Relaxed point defects in SrMg2N2 (P-3m1)

Each is one defect in a periodic cell, named by the atoms that it adds and removes. Nearby atoms may have rearranged, and its site needn't be the most stable one. Unless it was free, the lattice is the bulk crystal's, which may come from another functional.

One N vacancy (Mg24N23Sr12, charge +3), loosely relaxed in r2SCAN:
59
Lattice="7.2231 0 -6.3458 -3.6115 6.2554 -6.3458 3.6115 6.2554 6.3458" pbc="T T T"
Mg 1.431 7.109 -8.785
Mg 5.769 7.065 -8.785
Mg 3.582 4.146 -8.678
N 1.802 5.208 -8.131
N 5.389 5.177 -8.12
Sr 5.392 3.113 -6.417
Sr -0.041 6.242 -6.27
Sr 7.258 6.231 -6.268
Sr 3.581 6.153 -6.246
Sr 5.531 9.412 -6.247
N -0.026 4.166 -4.557
N 3.59 4.215 -4.586
N 1.798 7.305 -4.593
N 5.416 7.286 -4.592
N 3.625 10.431 -4.589
N 7.202 10.383 -4.583
N 5.41 1.06 -4.486
N 7.247 4.164 -4.489
N -1.825 7.282 -4.485
Mg 7.22 2.086 -4.151
Mg 3.558 2.19 -4.031
Mg -1.864 5.113 -4.03
Mg 1.77 5.204 -3.983
Mg 5.366 5.207 -4.024
Mg 3.613 8.341 -4.011
Mg 7.249 8.313 -3.983
Mg 0.022 8.386 -4.023
Mg 5.452 11.42 -4.025
Mg 1.806 1.054 -2.351
Mg -0.006 4.163 -2.352
Mg 7.248 4.587 -2.44
Mg 1.824 7.287 -2.357
Mg 5.419 7.315 -2.355
Mg 3.598 10.416 -2.353
Mg 3.608 4.212 -2.332
Mg 9.039 7.296 -2.349
Mg 0.037 10.41 -2.329
N 0.001 2.085 -1.755
N 3.6 2.13 -1.777
N 1.792 5.214 -1.782
N 5.418 5.22 -1.785
N 9.074 5.202 -1.776
N 0.009 8.336 -1.785
N 3.613 8.339 -1.801
N 7.228 8.328 -1.783
N 1.814 11.479 -1.786
Sr 1.818 3.151 -0.075
Sr 3.626 6.293 -0.011
Sr 1.839 9.353 -0.014
Sr 5.375 9.373 -0.013
Sr 5.337 3.208 0.101
Sr 7.228 6.293 0.076
N 3.661 4.168 1.767
N 1.824 7.278 1.791
N 5.43 7.324 1.791
Mg 1.921 5.21 2.314
Mg 5.429 5.247 2.359
Mg 3.613 8.341 2.355
Sr 3.628 6.237 6.274

One N vacancy (Mg24N23Sr12, charge +1), relaxed in r2SCAN:
59
Lattice="7.2231 0 -6.3458 -3.6115 6.2554 -6.3458 3.6115 6.2554 6.3458" pbc="T T T"
Mg 3.603 4.169 -8.692
Mg 1.693 7.247 -8.725
Mg 5.518 7.225 -8.726
N 1.805 5.216 -8.136
N 5.41 5.203 -8.131
Sr 5.411 3.118 -6.379
Sr -0.002 6.249 -6.331
Sr 3.602 6.181 -6.273
Sr 5.486 9.415 -6.272
N 5.41 1.051 -4.552
N -0.006 4.165 -4.564
N 3.607 4.184 -4.57
N 7.232 4.171 -4.552
N -1.806 7.289 -4.553
N 1.804 7.296 -4.57
N 5.421 7.295 -4.572
N 3.614 10.43 -4.569
N 7.216 10.415 -4.568
Mg 7.224 2.085 -4.071
Mg 3.591 2.115 -4.017
Mg -1.819 5.179 -4.018
Mg 1.788 5.201 -3.987
Mg 5.41 5.21 -4.005
Mg 0.001 8.346 -4.006
Mg 3.613 8.34 -4.008
Mg 7.243 8.33 -3.987
Mg 5.425 11.465 -4.004
Mg 1.809 1.05 -2.352
Mg -0.005 4.168 -2.351
Mg 7.236 4.295 -2.379
Mg 1.809 7.293 -2.352
Mg 5.422 7.303 -2.353
Mg 3.607 10.425 -2.352
Mg 3.617 4.18 -2.345
Mg 9.034 7.291 -2.349
Mg 0.005 10.414 -2.345
N 0.004 2.082 -1.778
N 3.608 2.098 -1.786
N 1.803 5.211 -1.787
N 5.422 5.216 -1.789
N 9.042 5.207 -1.786
N -0.001 8.335 -1.788
N 3.612 8.343 -1.793
N 7.227 8.338 -1.787
N 1.805 11.471 -1.788
Sr 1.805 3.141 -0.029
Sr 0.013 6.255 0.018
Sr 3.607 6.272 -0.009
Sr 7.228 6.261 0.019
Sr 1.825 9.374 -0.01
Sr 5.402 9.372 -0.008
Sr 5.365 3.172 0.075
N 3.626 4.164 1.777
N 1.814 7.291 1.784
N 5.419 7.305 1.781
Mg 1.843 5.214 2.327
Mg 3.612 8.339 2.348
Mg 5.417 5.233 2.359
Sr 3.623 6.255 6.315

One N vacancy (Mg24N23Sr12, charge +2, atomic moments summing to 0.3 μB), loosely relaxed in r2SCAN:
59
Lattice="7.2231 0 -6.3458 -3.6115 6.2554 -6.3458 3.6115 6.2554 6.3458" pbc="T T T"
Mg 5.654 7.143 -8.756
Mg 1.556 7.169 -8.755
Mg 3.597 4.154 -8.687
N 1.807 5.208 -8.133
N 5.403 5.192 -8.124
Sr 5.4 3.116 -6.4
Sr -0.018 6.24 -6.295
Sr 3.591 6.18 -6.265
Sr 5.495 9.409 -6.264
N -0.016 4.165 -4.564
N 3.599 4.199 -4.581
N 1.799 7.298 -4.578
N 5.423 7.29 -4.581
N 3.618 10.433 -4.579
N 7.208 10.399 -4.578
N 5.412 1.057 -4.511
N 7.237 4.167 -4.512
N -1.814 7.285 -4.512
Mg 7.224 2.085 -4.096
Mg 3.569 2.154 -4.029
Mg -1.842 5.14 -4.025
Mg 1.781 5.2 -3.987
Mg 5.381 5.211 -4.014
Mg 3.613 8.34 -4.015
Mg 7.248 8.324 -3.986
Mg 0.016 8.371 -4.015
Mg 5.439 11.438 -4.015
Mg 1.807 1.05 -2.356
Mg -0.005 4.164 -2.356
Mg 7.237 4.452 -2.409
Mg 1.812 7.29 -2.351
Mg 5.422 7.306 -2.353
Mg 9.037 7.294 -2.351
Mg 3.603 10.424 -2.352
Mg 3.606 4.194 -2.342
Mg 0.024 10.418 -2.341
N 0.004 2.083 -1.762
N 3.603 2.111 -1.783
N 1.795 5.211 -1.784
N 5.414 5.216 -1.784
N 9.056 5.206 -1.783
N 0.004 8.342 -1.785
N 3.613 8.342 -1.803
N 7.228 8.332 -1.783
N 1.81 11.477 -1.782
Sr 1.81 3.148 -0.052
Sr 3.609 6.288 -0.012
Sr 1.835 9.36 -0.013
Sr 5.387 9.369 -0.011
Sr 5.363 3.179 0.083
Sr 0.035 6.246 0.054
Sr 7.226 6.283 0.054
N 3.645 4.166 1.767
N 1.82 7.287 1.787
N 5.422 7.312 1.782
Mg 1.887 5.214 2.316
Mg 5.421 5.24 2.361
Mg 3.614 8.341 2.353
Sr 3.624 6.245 6.294

One N vacancy (Mg24N23Sr12, charge -2, atomic moments summing to 0.3 μB), relaxed in r2SCAN:
59
Lattice="7.2231 0 -6.3458 -3.6115 6.2554 -6.3458 3.6115 6.2554 6.3458" pbc="T T T"
Mg 3.639 4.17 -8.704
Mg 1.706 7.242 -8.684
Mg 5.485 7.262 -8.673
N 1.805 5.131 -8.174
N 5.442 5.163 -8.187
Sr 1.83 3.139 -6.373
Sr 0.071 6.292 -6.355
Sr 3.577 6.271 -6.351
Sr 5.409 3.135 -6.342
Sr -3.604 6.255 -6.341
Sr 7.152 6.293 -6.342
Sr 1.786 9.349 -6.342
Sr 5.465 9.403 -6.344
N 5.412 1.023 -4.586
N 0.022 4.162 -4.56
N 3.613 4.162 -4.559
N 7.206 4.185 -4.563
N -1.782 7.305 -4.578
N 7.247 10.427 -4.561
N 1.822 7.301 -4.484
N 5.438 7.307 -4.475
N 3.614 10.435 -4.487
Mg 3.582 2.081 -4.03
Mg 7.222 2.081 -4.026
Mg -1.784 5.208 -4.019
Mg 1.812 5.217 -4
Mg 5.388 5.229 -3.997
Mg 3.627 8.347 -3.999
Mg 7.225 8.34 -3.992
Mg 0.019 8.361 -3.998
Mg 5.426 11.438 -3.994
Mg 1.781 1.031 -2.353
Mg 3.602 4.159 -2.36
Mg 0.006 10.447 -2.356
Mg 0.009 4.155 -2.343
Mg 7.213 4.245 -2.328
Mg 1.825 7.302 -2.336
Mg 5.414 7.306 -2.327
Mg 9.039 7.308 -2.347
Mg 3.605 10.415 -2.336
N 3.523 2.097 -1.855
N -0.006 2.075 -1.797
N 1.8 5.21 -1.786
N 5.367 5.235 -1.815
N 9.063 5.249 -1.824
N 3.609 8.34 -1.75
N 7.234 8.34 -1.784
N 0.052 8.372 -1.815
N 1.808 11.473 -1.787
Sr 1.817 3.136 -0.016
Sr 3.614 6.235 -0.007
Sr 7.217 6.183 0.008
Sr 1.81 9.391 -0.002
N 3.607 4.187 1.795
N 1.804 7.314 1.78
N 5.398 7.275 1.781
Mg 1.803 5.224 2.328
Mg 5.425 5.201 2.347
Mg 3.613 8.336 2.329

One Sr vacancy (Mg24N24Sr11, charge -2), loosely relaxed in r2SCAN:
59
Lattice="7.2231 0 -6.3458 -3.6115 6.2554 -6.3458 3.6115 6.2554 6.3458" pbc="T T T"
Mg 3.638 4.12 -8.672
Mg 1.749 7.296 -8.675
Mg 5.445 7.346 -8.669
N 1.841 5.207 -8.105
N 5.403 5.243 -8.113
N 3.587 8.309 -8.108
Sr 3.62 6.259 -6.394
Sr 5.462 3.005 -6.335
Sr -0.134 6.289 -6.334
Sr 5.506 9.471 -6.335
N 7.19 4.107 -4.608
N -0.036 4.23 -4.611
N 1.824 7.335 -4.55
N 3.686 10.425 -4.608
N 5.324 1.067 -4.465
N 3.57 4.163 -4.548
N 5.447 7.261 -4.544
N -1.733 7.369 -4.457
N 7.248 10.33 -4.462
Mg 7.203 1.933 -4.06
Mg -1.926 5.307 -4.064
Mg 5.559 11.525 -4.059
Mg 3.535 2.065 -3.96
Mg 5.391 5.173 -4.015
Mg 1.787 5.253 -4.017
Mg 3.659 8.333 -4.018
Mg 7.28 8.281 -3.957
Mg 0.026 8.416 -3.957
Mg 7.199 4.088 -2.394
Mg -0.055 4.225 -2.395
Mg 3.691 10.443 -2.393
Mg 1.668 0.983 -2.289
Mg 3.567 4.176 -2.334
Mg 9.152 7.202 -2.29
Mg 1.836 7.333 -2.335
Mg 5.439 7.253 -2.332
Mg 0.019 10.574 -2.289
N -0.022 2.177 -1.89
N 8.956 5.14 -1.893
N 1.9 11.439 -1.891
N 1.778 5.245 -1.805
N 5.404 5.171 -1.801
N 3.656 8.345 -1.805
N 3.54 2.084 -1.746
N 7.262 8.278 -1.742
N 0.037 8.399 -1.743
Sr 1.717 3.031 -0.018
Sr 5.418 3.126 -0.003
Sr 7.351 6.226 -0.018
Sr -0.001 6.251 -0.003
Sr 3.613 6.251 0.042
Sr 5.42 9.375 -0.002
Sr 1.765 9.504 -0.019
N 3.634 4.195 1.757
N 1.821 7.265 1.758
N 5.383 7.3 1.76
Mg 1.779 5.163 2.317
Mg 5.474 5.21 2.319
Mg 3.586 8.388 2.32

One Mg vacancy (Mg23N24Sr12, charge -2), relaxed in r2SCAN:
59
Lattice="7.2231 0 -6.3458 -3.6115 6.2554 -6.3458 3.6115 6.2554 6.3458" pbc="T T T"
Sr 3.628 6.359 -12.421
Mg 1.992 7.393 -8.894
Mg 5.245 7.415 -8.895
Mg 3.672 4.166 -8.693
N 1.844 5.191 -8.162
N 5.431 5.242 -8.17
N 3.613 8.342 -7.923
Sr 3.626 6.25 -6.398
Sr 0.075 6.294 -6.434
Sr 7.153 6.3 -6.434
Sr 5.417 9.405 -6.398
Sr 1.841 3.123 -6.344
Sr 5.498 3.062 -6.077
N -1.588 7.201 -4.653
N 5.221 0.907 -4.65
N 0.053 4.129 -4.556
N 3.606 4.141 -4.553
N 7.2 4.409 -4.648
N 7.251 10.437 -4.553
N 1.853 7.285 -4.547
N 5.405 7.347 -4.547
N 3.576 10.393 -4.545
Mg 3.532 1.983 -3.989
Mg -1.676 5.2 -3.99
Mg 1.801 5.212 -3.999
Mg 5.396 5.29 -3.986
Mg 0.075 8.323 -3.987
Mg 3.611 8.342 -4.031
Mg 7.225 8.34 -3.998
Mg 5.362 11.415 -3.987
Mg 7.211 3.965 -2.547
Mg 1.763 1.04 -2.279
Mg 0.024 4.136 -2.278
Mg 3.577 4.122 -2.348
Mg 1.827 7.299 -2.341
Mg 5.405 7.32 -2.341
Mg 9.046 7.34 -2.277
Mg 3.601 10.407 -2.34
Mg -0.026 10.482 -2.347
N 3.628 2.062 -1.822
N 1.8 5.226 -1.788
N 5.377 5.196 -1.814
N 8.999 5.214 -1.825
N 3.61 8.341 -1.77
N 7.214 8.332 -1.786
N 0 8.386 -1.815
N 1.819 11.468 -1.788
N -0.001 2.086 -1.734
Sr 5.403 3.119 -0.054
Sr 7.222 6.172 -0.088
Sr 3.58 6.229 0.003
Sr 1.795 9.421 0.003
Sr 1.709 3.099 0.268
N 3.589 4.192 1.793
N 5.352 7.275 1.79
N 1.816 7.369 1.79
Mg 5.418 5.219 2.347
Mg 3.611 8.343 2.345
Mg 1.754 5.335 2.355

One Mg vacancy (Mg23N24Sr12, charge -1, atomic moments summing to 0.7 μB), loosely relaxed in r2SCAN:
59
Lattice="7.2231 0 -6.3458 -3.6115 6.2554 -6.3458 3.6115 6.2554 6.3458" pbc="T T T"
Sr 3.624 6.312 -12.506
Mg 1.98 7.379 -8.865
Mg 5.254 7.396 -8.861
Mg 3.664 4.16 -8.687
N 1.838 5.198 -8.159
N 5.427 5.23 -8.162
N 3.61 8.336 -7.929
Sr 3.637 6.239 -6.388
Sr 0.082 6.282 -6.446
Sr 7.158 6.303 -6.423
Sr 5.415 9.396 -6.393
Sr 1.841 3.121 -6.348
Sr 5.493 3.084 -6.118
N 7.207 4.397 -4.652
N 5.231 0.901 -4.643
N 0.048 4.138 -4.554
N -1.598 7.187 -4.637
N 7.245 10.433 -4.555
N 3.612 4.15 -4.549
N 1.827 7.293 -4.547
N 5.395 7.347 -4.547
N 3.579 10.408 -4.546
Mg 3.538 2.018 -3.986
Mg -1.702 5.171 -3.984
Mg 1.803 5.212 -3.996
Mg 5.407 5.289 -3.986
Mg 3.607 8.346 -4.024
Mg 7.223 8.336 -4
Mg 0.07 8.351 -3.978
Mg 5.382 11.398 -3.981
Mg 7.213 3.959 -2.549
Mg 1.773 1.048 -2.286
Mg 0.027 4.141 -2.284
Mg 3.584 4.136 -2.343
Mg 1.821 7.301 -2.339
Mg 5.401 7.324 -2.344
Mg 9.044 7.343 -2.289
Mg 3.597 10.411 -2.339
Mg -0.023 10.48 -2.344
N 3.636 2.07 -1.821
N 1.804 5.226 -1.784
N 5.392 5.198 -1.811
N 9.009 5.22 -1.811
N 3.605 8.345 -1.774
N 7.215 8.332 -1.781
N -0.005 8.383 -1.816
N 1.815 11.477 -1.78
N 0.004 2.087 -1.732
Sr 7.196 6.175 -0.098
Sr 5.396 3.126 -0.049
Sr 3.58 6.238 0.005
Sr 1.794 9.41 0.003
Sr 1.713 3.113 0.237
N 3.587 4.194 1.795
N 5.371 7.281 1.791
N 1.82 7.364 1.792
Mg 5.414 5.224 2.349
Mg 3.616 8.345 2.348
Mg 1.763 5.33 2.358

One interstitial N atom (Mg24N25Sr12, charge +1, atomic moments summing to 1.4 μB), loosely relaxed in r2SCAN:
61
Lattice="7.2231 0 -6.3458 -3.6115 6.2554 -6.3458 3.6115 6.2554 6.3458" pbc="T T T"
Mg 5.596 7.193 -8.774
Mg 3.593 4.164 -8.699
Mg 1.652 7.207 -8.68
N 3.981 8.59 -8.483
N 5.396 5.209 -8.151
N 1.794 5.183 -8.143
N 3.292 8.109 -7.511
Sr 5.403 3.119 -6.388
Sr -0.012 6.24 -6.305
Sr 7.234 6.254 -6.321
Sr 5.426 9.375 -6.308
Sr 3.586 6.093 -6.206
N -0.01 4.159 -4.556
N 7.239 4.21 -4.601
N -1.783 7.275 -4.588
N 5.42 7.286 -4.562
N 3.604 10.437 -4.565
N 7.201 10.404 -4.582
N 5.434 1.06 -4.503
N 3.602 4.156 -4.53
N 1.791 7.278 -4.538
Mg 7.26 2.112 -4.159
Mg 3.596 2.108 -3.997
Mg -1.836 5.155 -4.04
Mg 1.774 5.188 -3.964
Mg 5.402 5.204 -4.014
Mg 3.602 8.33 -4.023
Mg 7.234 8.333 -4.001
Mg 0.019 8.357 -4.016
Mg 5.424 11.454 -4.01
Mg 7.271 4.409 -2.438
Mg 1.814 7.286 -2.355
Mg 5.422 7.305 -2.362
Mg 9.036 7.31 -2.354
Mg 3.604 10.416 -2.353
Mg 1.806 1.051 -2.341
Mg -0.022 4.171 -2.345
Mg 3.624 4.174 -2.345
Mg -0.003 10.415 -2.347
N -0.002 2.094 -1.774
N 3.593 2.098 -1.782
N 1.804 5.203 -1.778
N 5.44 5.211 -1.8
N 9.057 5.251 -1.795
N 0.017 8.331 -1.796
N 3.614 8.333 -1.79
N 7.227 8.34 -1.788
N 1.798 11.469 -1.785
Sr 1.814 3.151 -0.059
Sr 3.614 6.289 -0.027
Sr 7.232 6.274 0.034
Sr 1.809 9.369 -0.02
Sr 5.392 9.368 -0.011
Sr 5.319 3.222 0.115
N 3.621 4.179 1.8
N 1.821 7.308 1.776
N 5.421 7.305 1.784
Mg 1.876 5.244 2.297
Mg 3.616 8.345 2.346
Mg 5.416 5.246 2.373
Sr 3.617 6.234 6.304

One interstitial N atom (Mg24N25Sr12, charge +3), loosely relaxed in r2SCAN:
61
Lattice="7.2231 0 -6.3458 -3.6115 6.2554 -6.3458 3.6115 6.2554 6.3458" pbc="T T T"
Sr 3.577 6.238 -12.584
Mg 3.609 4.166 -8.659
Mg 2.07 7.122 -8.707
Mg 5.438 7.285 -8.671
N 1.782 5.178 -8.093
N 5.41 5.213 -8.099
N 3.626 8.336 -8.104
Sr 5.436 3.161 -6.369
Sr 7.227 6.283 -6.322
Sr 5.451 9.355 -6.319
Sr -0.031 6.115 -6.196
Sr 3.64 6.241 -6.247
Sr 1.959 9.428 -6.182
N 5.397 1.032 -4.466
N -0.024 4.198 -4.532
N 3.63 4.185 -4.497
N 7.27 4.168 -4.544
N -1.815 7.295 -4.547
N 1.823 7.281 -4.525
N 5.438 7.282 -4.52
N 3.608 10.393 -4.521
N 7.201 10.423 -4.523
Mg 3.593 2.087 -4.167
Mg 7.23 2.118 -3.988
Mg 1.758 5.214 -3.992
Mg 5.535 5.216 -3.997
Mg 0.012 8.331 -3.99
Mg 7.222 8.344 -3.959
Mg 5.374 11.401 -3.988
Mg -1.845 5.198 -3.946
Mg 3.652 8.308 -3.935
Mg 1.456 0.876 -2.411
Mg 3.637 4.537 -2.405
Mg -0.002 4.203 -2.307
Mg 7.253 4.155 -2.311
Mg 1.811 7.322 -2.326
Mg 5.436 7.285 -2.31
Mg 9.016 7.294 -2.327
Mg -0.012 10.414 -2.322
Mg 3.581 10.409 -2.311
N 3.13 2.342 -2.088
N -0.034 2.123 -1.766
N 1.804 5.223 -1.764
N 5.458 5.208 -1.754
N 9.035 5.219 -1.753
N -0.002 8.336 -1.763
N 1.791 11.465 -1.767
N 3.62 8.332 -1.741
N 7.23 8.345 -1.723
N 3.924 1.93 -1.294
Sr 7.245 6.236 -0.037
Sr 1.755 9.373 0.007
Sr 5.389 9.376 -0.046
Sr 1.756 3.177 0.134
Sr 3.627 6.282 0.095
N 3.624 4.17 1.797
N 1.805 7.317 1.816
N 5.387 7.299 1.842
Mg 3.538 8.429 2.333
Mg 1.815 5.244 2.391
Mg 5.445 5.17 2.362

One interstitial N atom (Mg24N25Sr12, charge -1), loosely relaxed in r2SCAN:
61
Lattice="7.2231 0 -6.3458 -3.6115 6.2554 -6.3458 3.6115 6.2554 6.3458" pbc="T T T"
Mg 3.615 4.173 -8.707
Mg 1.905 7.22 -8.659
Mg 5.322 7.259 -8.666
N 3.62 8.844 -8.453
N 1.776 5.125 -8.156
N 5.445 5.142 -8.162
N 3.606 7.778 -7.487
Sr 1.913 9.348 -6.456
Sr 5.304 9.349 -6.456
Sr 5.416 3.134 -6.385
Sr 0.046 6.267 -6.351
Sr 7.166 6.283 -6.361
Sr 7.206 12.495 -6.33
Sr 3.594 6.047 -6.16
N 7.223 4.288 -4.655
N 0.02 4.162 -4.568
N -1.831 7.295 -4.559
N 3.597 10.418 -4.577
N 7.231 10.422 -4.571
N 5.448 1.023 -4.548
N 3.618 4.1 -4.478
N 1.769 7.247 -4.496
N 5.418 7.298 -4.513
Mg 7.223 2.226 -4.091
Mg -1.789 5.199 -4.004
Mg 5.387 5.235 -3.993
Mg -0.025 8.33 -3.98
Mg 3.581 8.32 -4.043
Mg 7.205 8.355 -4.021
Mg 5.411 11.417 -4.014
Mg 3.661 2.05 -3.949
Mg 1.79 5.181 -3.937
Mg 7.254 4.495 -2.431
Mg 5.403 7.347 -2.36
Mg 9.046 7.349 -2.363
Mg -0.031 10.436 -2.352
Mg 3.588 10.403 -2.357
Mg 1.816 1.014 -2.345
Mg 0.005 4.147 -2.338
Mg 3.642 4.152 -2.334
Mg 1.786 7.294 -2.348
N 0.03 2.091 -1.789
N 3.65 2.052 -1.763
N 1.813 5.192 -1.761
N 5.399 5.314 -1.797
N 9.069 5.334 -1.832
N -0.041 8.339 -1.779
N 3.581 8.344 -1.772
N 7.228 8.357 -1.775
N 1.794 11.454 -1.791
Sr 3.633 6.251 -0.055
Sr 1.85 3.137 -0.023
Sr 7.234 6.28 0.033
Sr 1.783 9.389 -0.004
Sr 5.406 9.369 -0.002
N 3.604 4.163 1.777
N 1.82 7.345 1.763
N 5.439 7.28 1.79
Mg 5.404 5.179 2.326
Mg 1.863 5.279 2.271
Mg 3.638 8.341 2.328

One interstitial N atom (Mg24N25Sr12, charge -3), relaxed in r2SCAN:
61
Lattice="7.2231 0 -6.3458 -3.6115 6.2554 -6.3458 3.6115 6.2554 6.3458" pbc="T T T"
N 3.606 6.263 -9.521
Mg 3.615 4.435 -8.569
Mg 2.03 7.161 -8.558
Mg 5.18 7.178 -8.56
N 1.698 5.114 -7.762
N 5.555 5.171 -7.774
N 3.576 8.483 -7.756
Sr 5.413 3.131 -6.352
Sr -0.005 6.254 -6.346
Sr 7.222 6.311 -6.336
Sr 5.417 9.384 -6.343
Sr 3.616 6.253 -6.183
N 5.275 1.085 -4.94
N -1.701 7.399 -4.932
N 7.255 10.283 -4.918
N 7.228 4.103 -4.501
N -0.06 4.198 -4.504
N 3.599 4.168 -4.516
N 1.81 7.308 -4.518
N 5.423 7.287 -4.514
N 3.666 10.465 -4.498
Mg 7.209 1.823 -4.138
Mg -2.031 5.356 -4.128
Mg 5.644 11.597 -4.132
Mg 3.685 2.038 -4.012
Mg 1.766 5.2 -3.979
Mg 5.447 5.184 -3.98
Mg -0.078 8.3 -4.011
Mg 3.617 8.38 -3.98
Mg 7.225 8.424 -4.008
Mg 1.844 1.056 -2.368
Mg 3.612 4.153 -2.368
Mg 1.789 7.305 -2.369
Mg 5.427 7.307 -2.366
Mg 8.997 7.323 -2.369
Mg -0.009 10.385 -2.368
Mg 7.219 4.081 -2.337
Mg -0.073 4.215 -2.341
Mg 3.687 10.465 -2.337
N 0.01 2.086 -1.832
N 3.672 2.056 -1.847
N 1.817 5.224 -1.794
N 5.399 5.217 -1.796
N 9.02 5.221 -1.831
N -0.058 8.302 -1.848
N 3.611 8.323 -1.794
N 7.215 8.403 -1.846
N 1.799 11.457 -1.832
Sr 5.361 3.111 0.014
Sr 1.763 3.161 -0.016
Sr 7.208 6.199 -0.018
Sr 3.615 6.254 -0.001
Sr 5.459 9.346 0.012
Sr 1.855 9.407 -0.01
N 3.606 4.188 1.794
N 1.82 7.291 1.791
N 5.404 7.287 1.793
Mg 1.79 5.202 2.366
Mg 5.431 5.206 2.365
Mg 3.609 8.355 2.365
Sr 3.612 6.255 6.181

One interstitial N atom (Mg24N25Sr12, charge +2, atomic moments summing to 0.7 μB), loosely relaxed in r2SCAN:
61
Lattice="7.2231 0 -6.3458 -3.6115 6.2554 -6.3458 3.6115 6.2554 6.3458" pbc="T T T"
Mg 5.684 7.127 -8.782
Mg 3.581 4.154 -8.696
Mg 1.567 7.169 -8.707
N 3.998 8.588 -8.475
N 1.794 5.185 -8.138
N 5.387 5.194 -8.137
N 3.27 8.108 -7.612
Sr 5.391 3.12 -6.404
Sr -0.021 6.236 -6.289
Sr 7.243 6.24 -6.292
Sr 5.453 9.383 -6.283
Sr 3.579 6.099 -6.204
N -0.024 4.164 -4.553
N 7.248 4.2 -4.558
N 1.792 7.286 -4.552
N 5.412 7.284 -4.576
N 3.61 10.432 -4.576
N 7.195 10.389 -4.585
N 5.417 1.065 -4.495
N 3.591 4.186 -4.545
N -1.794 7.277 -4.547
Mg 7.24 2.102 -4.178
Mg 3.579 2.139 -4.008
Mg -1.858 5.128 -4.033
Mg 1.758 5.195 -3.966
Mg 5.392 5.208 -4.015
Mg 3.603 8.334 -4.018
Mg 7.237 8.321 -3.994
Mg 0.029 8.368 -4.019
Mg 5.431 11.444 -4.019
Mg 7.276 4.504 -2.444
Mg 1.817 7.29 -2.355
Mg 5.423 7.306 -2.363
Mg 9.034 7.305 -2.353
Mg 3.602 10.413 -2.354
Mg 1.804 1.056 -2.339
Mg -0.023 4.168 -2.341
Mg 3.613 4.195 -2.342
Mg 0.029 10.413 -2.342
N -0.004 2.09 -1.765
N 3.589 2.119 -1.782
N 1.797 5.211 -1.776
N 5.438 5.209 -1.8
N 9.081 5.232 -1.798
N 0.012 8.332 -1.793
N 3.616 8.333 -1.796
N 7.227 8.334 -1.784
N 1.81 11.476 -1.78
Sr 1.809 3.149 -0.065
Sr 3.628 6.3 -0.031
Sr 1.821 9.351 -0.017
Sr 5.373 9.366 -0.012
Sr 5.321 3.229 0.122
Sr 7.229 6.285 0.054
N 3.653 4.17 1.788
N 1.825 7.295 1.782
N 5.423 7.316 1.789
Mg 1.913 5.237 2.299
Mg 3.615 8.347 2.348
Mg 5.434 5.256 2.375
Sr 3.612 6.232 6.297

One interstitial N atom (Mg24N25Sr12, charge -2, atomic moments summing to 0.7 μB), relaxed in r2SCAN:
61
Lattice="7.2231 0 -6.3458 -3.6115 6.2554 -6.3458 3.6115 6.2554 6.3458" pbc="T T T"
N 3.609 6.258 -9.52
Mg 3.616 4.33 -8.641
Mg 1.944 7.21 -8.637
Mg 5.27 7.227 -8.637
N 1.711 5.135 -7.873
N 5.528 5.173 -7.878
N 3.59 8.462 -7.87
Sr 1.83 3.115 -6.344
Sr 5.414 3.129 -6.35
Sr -0.002 6.253 -6.347
Sr 7.222 6.284 -6.344
Sr 5.418 9.385 -6.346
Sr 3.609 6.252 -6.237
N 5.304 1.084 -4.823
N -1.714 7.377 -4.822
N 7.241 10.303 -4.816
N 7.225 4.127 -4.516
N -0.041 4.188 -4.517
N 3.601 4.174 -4.532
N 1.813 7.303 -4.532
N 5.416 7.285 -4.531
N 3.647 10.451 -4.514
Mg 7.214 1.926 -4.058
Mg -1.946 5.303 -4.054
Mg 5.559 11.544 -4.057
Mg 3.647 2.065 -4.01
Mg 1.78 5.205 -3.983
Mg 5.433 5.195 -3.982
Mg -0.037 8.321 -4.01
Mg 3.615 8.363 -3.984
Mg 7.221 8.378 -4.011
Mg 1.829 1.05 -2.365
Mg 3.61 4.162 -2.362
Mg 1.796 7.302 -2.361
Mg 5.421 7.301 -2.361
Mg 9.01 7.315 -2.364
Mg -0.008 10.402 -2.365
Mg 7.222 4.13 -2.336
Mg -0.037 4.19 -2.34
Mg 3.644 10.446 -2.337
N 0.008 2.081 -1.817
N 3.651 2.068 -1.832
N 1.814 5.22 -1.788
N 5.404 5.218 -1.786
N 9.026 5.224 -1.818
N -0.038 8.316 -1.832
N 3.61 8.326 -1.788
N 7.216 8.382 -1.832
N 1.794 11.463 -1.817
Sr 1.779 3.143 -0.005
Sr 5.39 3.115 0.002
Sr 7.221 6.226 -0.006
Sr 3.61 6.254 -0.002
Sr 1.827 9.399 -0.002
N 3.607 4.184 1.786
N 1.817 7.293 1.785
N 5.406 7.29 1.785
Mg 1.796 5.209 2.358
Mg 5.422 5.207 2.358
Mg 3.612 8.348 2.359
Sr 3.609 6.255 6.235
